Relaxed structures: Pm-3m LiTl(111) on Fm-3m Cu(111)

1 cell of LiTl(111) on 4 of Cu(111), with [01-1] along [10-1]; the film is strained by +4.1% and +4.1% in the plane and −1.1% along its normal. The learned potential PET-MAD placed the film on the substrate, for up to three pairs of terminations. DFT then relaxed up to 6 Å on each side of the interface, with the rest of the substrate held and the rest of the film rigid, and the same atoms of each slab alone.

The interface (24 Cu, 6 Li and 6 Tl atoms), relaxed in r2SCAN+rVV10:
36
Lattice="5.0479 0 0 -2.5239 4.3716 0 0 0 35.84" pbc="T T F"
Cu 1.262 0.724 6.82
Cu 3.787 0.724 6.82
Cu 0.001 2.909 6.82
Cu 2.525 2.909 6.82
Cu 0 1.452 8.848
Cu 2.524 1.452 8.848
Cu -1.262 3.638 8.848
Cu 1.262 3.638 8.848
Cu 0.005 0.002 10.88
Cu 2.529 0.002 10.88
Cu -1.257 2.188 10.88
Cu 1.267 2.188 10.88
Cu 1.271 0.731 12.943
Cu 3.796 0.733 12.924
Cu 0.008 2.915 12.925
Cu 2.536 2.915 12.922
Cu 0.015 1.459 14.993
Cu 2.559 1.46 14.991
Cu -1.237 3.626 14.991
Cu 1.287 3.64 14.952
Cu 1.296 2.185 16.995
Cu -2.488 4.364 16.999
Cu 0.04 4.361 16.998
Cu -1.225 2.176 17.145
Li 1.321 0.737 19.018
Tl 1.323 3.653 19.372
Li -1.208 2.209 20.161
Tl 1.409 0.723 21.645
Li 1.403 3.643 22.287
Tl -1.15 2.204 23.32
Li 1.366 0.758 24.412
Tl 1.367 3.666 25.437
Li -1.156 2.209 26.209
Tl 1.374 0.758 27.527
Li 1.375 3.676 28.27
Tl -1.151 2.216 29.085

The strained slab of Pm-3m LiTl(111) alone (6 Li and 6 Tl atoms), relaxed in r2SCAN+rVV10:
12
Lattice="5.0479 0 0 -2.5239 4.3716 0 0 0 24" pbc="T T F"
Li 1.335 0.76 6.796
Tl 1.321 3.684 7.725
Li -1.162 2.21 8.495
Tl 1.435 0.724 9.596
Li 1.375 3.683 10.651
Tl -1.192 2.255 11.488
Li 1.396 0.762 12.529
Tl 1.398 3.67 13.555
Li -1.126 2.213 14.326
Tl 1.404 0.762 15.645
Li 1.405 3.68 16.387
Tl -1.121 2.22 17.202

The interface (24 Cu, 6 Li and 6 Tl atoms), relaxed in r2SCAN+rVV10:
36
Lattice="5.0479 0 0 -2.5239 4.3716 0 0 0 35.84" pbc="T T F"
Cu 1.262 0.724 6.664
Cu 3.787 0.724 6.664
Cu 0.001 2.909 6.664
Cu 2.525 2.909 6.664
Cu 0 1.452 8.692
Cu 2.524 1.452 8.692
Cu -1.262 3.638 8.692
Cu 1.262 3.638 8.692
Cu 0.005 0.002 10.724
Cu 2.529 0.002 10.724
Cu -1.257 2.188 10.724
Cu 1.267 2.188 10.724
Cu 1.274 0.727 12.768
Cu 3.801 0.725 12.768
Cu 0.01 2.914 12.785
Cu 2.536 2.913 12.768
Cu 0.034 1.432 14.831
Cu 2.56 1.441 14.801
Cu -1.243 3.637 14.835
Cu 1.305 3.633 14.831
Cu -1.233 2.153 16.837
Cu 1.331 2.151 16.836
Cu 0.047 4.37 16.837
Cu -2.48 4.351 16.98
Tl 0.053 2.888 19.084
Li 2.587 1.425 19.21
Tl -2.49 4.356 20.486
Li -0.047 2.944 21.754
Tl 2.5 1.474 22.487
Li -2.474 4.347 23.49
Tl 0.13 2.842 24.524
Li 2.652 1.385 25.403
Tl -2.394 4.299 26.416
Li 0.133 2.848 27.5
Tl 2.657 1.39 28.331
Li -2.395 4.3 29.185

The strained slab of Pm-3m LiTl(111) alone (6 Li and 6 Tl atoms), relaxed in r2SCAN+rVV10:
12
Lattice="5.0479 0 0 -2.5239 4.3716 0 0 0 24" pbc="T T F"
Tl -0.064 2.956 6.866
Li 2.515 1.468 7.604
Tl 5.03 0.014 8.367
Li -0.002 2.916 9.746
Tl 2.558 1.438 10.476
Li -2.465 4.34 11.486
Tl 0.074 2.873 12.543
Li 2.596 1.415 13.422
Tl -2.45 4.329 14.435
Li 0.076 2.878 15.519
Tl 2.6 1.421 16.35
Li -2.451 4.33 17.204
